Relaxed structures: P-3m1 ZrTe2(0001) on Fd-3m HfW2(111)

7 cells of ZrTe2(0001) on 4 of HfW2(111), with [41-50] along [10-1]; the film is strained by +1.3% and +1.3% in the plane and −1.5% along its normal. The learned potential PET-MAD placed the film on the substrate, for up to three pairs of terminations. DFT then relaxed up to 6 Å on each side of the interface, with the rest of the substrate held and the rest of the film rigid, and the same atoms of each slab alone.

The interface (24 Hf, 28 Te, 48 W and 14 Zr atoms), relaxed in r2SCAN+rVV10:
114
Lattice="10.6888 0 0 -5.3444 9.2568 0 0 0 38.4" pbc="T T F"
W 1.317 0.75 7.558
W 6.662 0.75 7.558
W 4.035 0.751 7.561
W 9.38 0.751 7.561
W 2.672 3.108 7.56
W 8.017 3.108 7.56
W -1.355 5.378 7.558
W 1.363 5.379 7.561
W 3.989 5.378 7.558
W 6.707 5.379 7.561
W 0 7.736 7.56
W 5.344 7.736 7.56
Hf 0.002 3.085 9.039
Hf 5.346 3.085 9.039
Hf -2.67 7.713 9.039
Hf 2.674 7.713 9.039
W 2.674 1.541 9.666
W 8.019 1.541 9.666
W 0.002 6.17 9.666
W 5.346 6.17 9.666
Hf -2.671 4.627 10.17
Hf 2.673 4.627 10.17
Hf -5.343 9.256 10.17
Hf 0.001 9.256 10.17
W -1.334 2.314 11.837
W 1.336 2.314 11.838
W 4.01 2.314 11.837
W 6.68 2.314 11.838
W 0 4.626 11.835
W 5.344 4.626 11.835
W -4.007 6.943 11.837
W -1.336 6.942 11.838
W 1.338 6.943 11.837
W 4.008 6.942 11.838
W -2.672 9.254 11.835
W 2.672 9.254 11.835
Hf 0 0 13.478
Hf 5.344 0 13.478
Hf -2.672 4.628 13.478
Hf 2.672 4.628 13.478
W -0.014 3.073 14.019
W 5.362 3.08 14.016
W -2.672 7.713 14.043
W 2.669 7.732 14.016
Hf 2.68 1.523 14.554
Hf 8.016 1.543 14.6
Hf -0.022 6.173 14.554
Hf 5.357 6.189 14.555
W 1.336 3.837 16.126
W 4.025 3.864 16.124
W 2.658 6.184 16.124
W -0.004 1.51 16.234
W 5.373 1.552 16.235
W -1.34 3.83 16.241
W 6.711 3.87 16.231
W 1.309 8.505 16.229
W 3.987 8.504 16.239
W -2.674 6.164 16.253
W -4.012 8.489 16.252
W -1.33 8.486 16.252
Hf 2.735 1.526 17.678
Hf -0.041 6.126 17.678
Hf 5.326 6.229 17.679
Hf 8.017 1.542 17.819
W 2.668 4.632 18.204
W 5.309 0.047 18.525
W -2.623 4.629 18.528
W 5.322 9.213 18.527
Hf 0.203 3.058 18.732
Hf 5.276 3.263 18.719
Hf 2.548 7.562 18.722
Hf -2.675 7.713 18.915
Te 1.739 1.048 20.422
Te 6.243 5.607 20.425
Te 0.033 7.236 20.419
Te 2.666 4.63 20.834
Te 5.925 1.664 20.885
Te -1.537 3.281 20.879
Te 3.602 8.948 20.876
Zr -1.974 5.843 22.048
Zr -4.647 8.052 22.041
Zr -1.404 9.245 22.051
Zr 1.055 2.954 22.586
Zr 4.932 4.08 22.587
Zr 2.03 6.876 22.576
Zr 8.01 1.528 22.936
Te -0.21 0.93 24.135
Te 3.378 2.242 24.078
Te 7.32 3.987 24.125
Te 0.248 5.216 24.08
Te 4.381 6.444 24.086
Te -2.682 7.708 24.081
Te 0.893 8.969 24.141
Te 1.901 0.665 27.375
Te 5.718 1.987 27.375
Te -1.153 3.31 27.375
Te 2.664 4.632 27.375
Te 6.482 5.955 27.375
Te -0.39 7.277 27.375
Te 3.428 8.599 27.375
Zr 4.201 0.218 29.111
Zr 8.018 1.54 29.111
Zr 1.147 2.863 29.111
Zr 4.964 4.185 29.111
Zr -1.907 5.508 29.111
Zr 1.91 6.83 29.111
Zr 5.728 8.152 29.111
Te -0.389 1.105 30.852
Te 3.429 2.427 30.852
Te 7.246 3.749 30.852
Te 0.375 5.072 30.852
Te 4.192 6.394 30.852
Te -2.679 7.716 30.852
Te 1.138 9.039 30.852

The strained slab of P-3m1 ZrTe2(0001) alone (28 Te and 14 Zr atoms), relaxed in r2SCAN+rVV10:
42
Lattice="10.6888 0 0 -5.3444 9.2568 0 0 0 24" pbc="T T F"
Te 1.901 0.67 6.895
Te 5.72 1.993 6.896
Te -1.153 3.316 6.896
Te 2.666 4.638 6.895
Te 6.484 5.961 6.895
Te -0.389 7.283 6.895
Te 3.429 8.606 6.896
Zr 4.195 0.22 8.638
Zr 8.012 1.542 8.639
Zr 1.14 2.865 8.637
Zr 4.958 4.186 8.637
Zr -1.913 5.509 8.638
Zr 1.905 6.831 8.637
Zr 5.722 8.154 8.638
Te -0.388 1.113 10.377
Te 3.428 2.435 10.376
Te 7.245 3.758 10.377
Te 0.375 5.08 10.375
Te 4.193 6.402 10.375
Te -2.679 7.724 10.376
Te 1.139 9.046 10.377
Te 1.906 0.675 13.628
Te 5.723 1.997 13.628
Te -1.148 3.32 13.628
Te 2.669 4.642 13.628
Te 6.487 5.964 13.628
Te -0.385 7.287 13.628
Te 3.433 8.609 13.628
Zr 4.205 0.228 15.364
Zr 8.023 1.55 15.364
Zr 1.152 2.873 15.364
Zr 4.969 4.195 15.364
Zr -1.902 5.517 15.364
Zr 1.915 6.84 15.364
Zr 5.732 8.162 15.364
Te -0.384 1.114 17.105
Te 3.434 2.437 17.105
Te 7.251 3.759 17.105
Te 0.38 5.082 17.105
Te 4.197 6.404 17.105
Te -2.674 7.726 17.105
Te 1.143 9.049 17.105

The interface (24 Hf, 28 Te, 48 W and 14 Zr atoms), relaxed in r2SCAN+rVV10:
114
Lattice="10.6888 0 0 -5.3444 9.2568 0 0 0 38.4" pbc="T T F"
Hf 2.679 1.549 7.355
Hf 8.023 1.549 7.355
Hf 0.006 6.177 7.355
Hf 5.351 6.177 7.355
W 0.011 0.003 7.769
W 5.355 0.003 7.769
W -2.661 4.631 7.769
W 2.683 4.631 7.769
Hf 0.012 3.09 8.275
Hf 5.357 3.09 8.275
Hf -2.66 7.718 8.275
Hf 2.684 7.718 8.275
W 1.34 0.771 9.886
W 4.013 0.772 9.89
W 6.684 0.771 9.886
W 9.357 0.772 9.89
W 2.677 3.085 9.89
W 8.022 3.085 9.89
W -1.332 5.4 9.886
W 1.341 5.401 9.89
W 4.012 5.4 9.886
W 6.685 5.401 9.89
W 0.005 7.713 9.89
W 5.349 7.713 9.89
Hf 0.003 3.086 11.527
Hf 5.348 3.086 11.527
Hf -2.669 7.715 11.527
Hf 2.676 7.715 11.527
W 2.674 1.542 12.064
W 8.018 1.542 12.064
W 0.002 6.17 12.064
W 5.346 6.17 12.064
Hf 0 0 12.618
Hf 5.344 0 12.618
Hf -2.672 4.628 12.618
Hf 2.672 4.628 12.618
W 8.017 0.004 14.246
W 0.001 4.624 14.25
W 1.336 6.939 14.242
W 4.017 6.938 14.244
W 2.677 0 14.262
W -1.332 2.308 14.264
W 1.343 2.309 14.267
W 4.005 2.313 14.265
W 6.68 2.312 14.253
W 5.342 4.627 14.263
W -4.006 6.945 14.253
W -1.331 6.943 14.268
Hf 0.016 0 15.923
Hf 5.336 0.008 15.919
Hf -2.672 4.627 15.856
Hf 2.67 4.614 15.917
W 2.681 7.711 16.389
W 0.015 3.066 16.459
W 5.331 3.081 16.46
W -2.658 7.72 16.46
Hf 2.677 1.537 17
Hf 8.026 1.541 17.015
Hf -0.002 6.171 17.012
Hf 5.356 6.157 17.011
W -1.365 3.876 18.497
W 6.725 3.864 18.517
W -2.666 6.115 18.523
W 2.668 6.141 18.499
W 1.307 8.5 18.497
W 4.041 8.478 18.541
W 5.334 1.585 18.628
W 1.318 3.8 18.636
W -3.963 8.486 18.586
W 0.014 1.444 18.72
W 3.92 3.89 18.703
W -1.269 8.552 18.724
Te 2.687 1.545 20.173
Te 9.424 0.266 21.044
Te 6.602 2.763 20.994
Te -0.327 4.31 20.978
Te 3.547 5.623 21.024
Te -3.545 6.827 20.985
Te 0.438 8.044 21.029
Zr 0.7 1.945 22.416
Zr 4.046 3.104 22.416
Zr -1.999 8.899 22.409
Zr 7.122 0.659 22.889
Zr -2.664 4.627 22.868
Zr 1.228 5.837 22.864
Zr 5.048 7.394 22.87
Te 8.937 2.398 24.32
Te 5.639 4.973 24.328
Te -1.174 6.539 24.307
Te 4.84 1.12 24.421
Te 1.99 3.638 24.407
Te -4.112 9.155 24.414
Te 2.688 7.717 24.517
Te 9.558 0.225 27.597
Te 2.686 1.548 27.597
Te 6.504 2.87 27.597
Te -0.368 4.193 27.597
Te 3.45 5.515 27.597
Te -3.422 6.837 27.597
Te 0.396 8.16 27.597
Zr 7.266 0.655 29.333
Zr 0.395 1.977 29.333
Zr 4.213 3.3 29.333
Zr -2.659 4.622 29.333
Zr 1.159 5.944 29.333
Zr 4.976 7.267 29.333
Zr -1.895 8.589 29.333
Te 4.976 1.105 31.075
Te 8.794 2.428 31.075
Te 1.922 3.75 31.075
Te 5.74 5.073 31.075
Te -1.132 6.395 31.075
Te 2.686 7.718 31.075
Te -4.186 9.04 31.075

The interface (24 Hf, 28 Te, 48 W and 14 Zr atoms), relaxed in r2SCAN+rVV10:
114
Lattice="10.6888 0 0 -5.3444 9.2568 0 0 0 38.4" pbc="T T F"
W 0.007 0.009 7.208
W 5.351 0.009 7.208
W -2.666 4.637 7.208
W 2.679 4.637 7.208
Hf 0.01 3.093 7.727
Hf 5.354 3.093 7.727
Hf -2.663 7.721 7.727
Hf 2.682 7.721 7.727
W 1.349 0.777 9.197
W 4.006 0.778 9.199
W 6.694 0.777 9.197
W 9.351 0.778 9.199
W 2.678 3.077 9.201
W 8.023 3.077 9.201
W -1.323 5.405 9.197
W 1.334 5.407 9.199
W 4.021 5.405 9.197
W 6.679 5.407 9.199
W 0.006 7.705 9.201
W 5.351 7.705 9.201
Hf 0.003 3.084 10.861
Hf 5.348 3.084 10.861
Hf -2.669 7.713 10.861
Hf 2.675 7.713 10.861
W 2.676 1.542 11.405
W 8.02 1.542 11.405
W 0.003 6.17 11.405
W 5.348 6.17 11.405
Hf -2.67 4.627 11.93
Hf 2.674 4.627 11.93
Hf -5.342 9.255 11.93
Hf 0.002 9.255 11.93
W 2.672 0 13.586
W 8.017 0 13.586
W -1.336 2.314 13.586
W 1.336 2.314 13.586
W 4.008 2.314 13.586
W 6.68 2.314 13.586
W 0 4.628 13.586
W 5.344 4.628 13.586
W -4.008 6.943 13.586
W -1.336 6.943 13.586
W 1.336 6.943 13.586
W 4.008 6.943 13.586
Hf 0.014 0.002 15.231
Hf 2.673 4.63 15.184
Hf 8.01 4.637 15.233
Hf -0.005 9.244 15.235
W -0.018 3.068 15.764
W 5.37 3.077 15.767
W -2.671 7.714 15.814
W 2.67 7.739 15.764
Hf 2.7 1.525 16.289
Hf 8.018 1.543 16.326
Hf -0.029 6.158 16.286
Hf 5.349 6.202 16.287
W 1.385 3.834 17.826
W 4.007 3.916 17.832
W 2.63 6.14 17.841
W 0.034 1.54 17.91
W 6.675 3.887 17.915
W 1.32 8.461 17.908
W 5.386 1.506 18.027
W -1.391 3.838 18.025
W -2.695 6.135 17.963
W -4.03 8.531 17.979
W -1.287 8.488 17.98
W 4.022 8.542 18.012
Hf 0.099 5.906 19.349
Hf 2.856 1.766 19.355
Hf 5.069 6.231 19.351
Hf 8.017 1.549 19.52
Te 2.674 4.63 20.574
Te 5.545 1.996 20.872
Te -1.046 3.464 20.86
Te 3.51 8.437 20.856
Te 1.633 0.325 21.326
Te 6.909 5.904 21.342
Te -0.556 7.675 21.323
Zr 3.307 2.434 22.748
Zr 0.415 5.157 22.747
Zr 4.234 6.306 22.747
Zr -0.604 1.23 22.819
Zr 7.285 3.508 22.821
Zr 1.362 9.14 22.824
Zr -2.7 7.729 23.307
Te 1.077 2.929 24.475
Te 4.946 4.105 24.456
Te 1.977 6.846 24.483
Te 4.31 0.374 24.561
Te -1.839 5.358 24.582
Te 5.519 8.178 24.58
Te 8.004 1.545 24.732
Te 1.9 0.67 27.761
Te 5.717 1.993 27.761
Te -1.154 3.315 27.761
Te 2.663 4.638 27.761
Te 6.481 5.96 27.761
Te -0.391 7.283 27.761
Te 3.426 8.605 27.761
Zr -0.392 1.1 29.497
Zr 3.426 2.422 29.497
Zr 7.243 3.745 29.497
Zr 0.372 5.067 29.497
Zr 4.189 6.389 29.497
Zr -2.682 7.712 29.497
Zr 1.135 9.034 29.497
Te 4.19 0.228 31.238
Te 8.007 1.551 31.238
Te 1.136 2.873 31.238
Te 4.953 4.195 31.238
Te -1.918 5.518 31.238
Te 1.899 6.84 31.238
Te 5.716 8.163 31.238
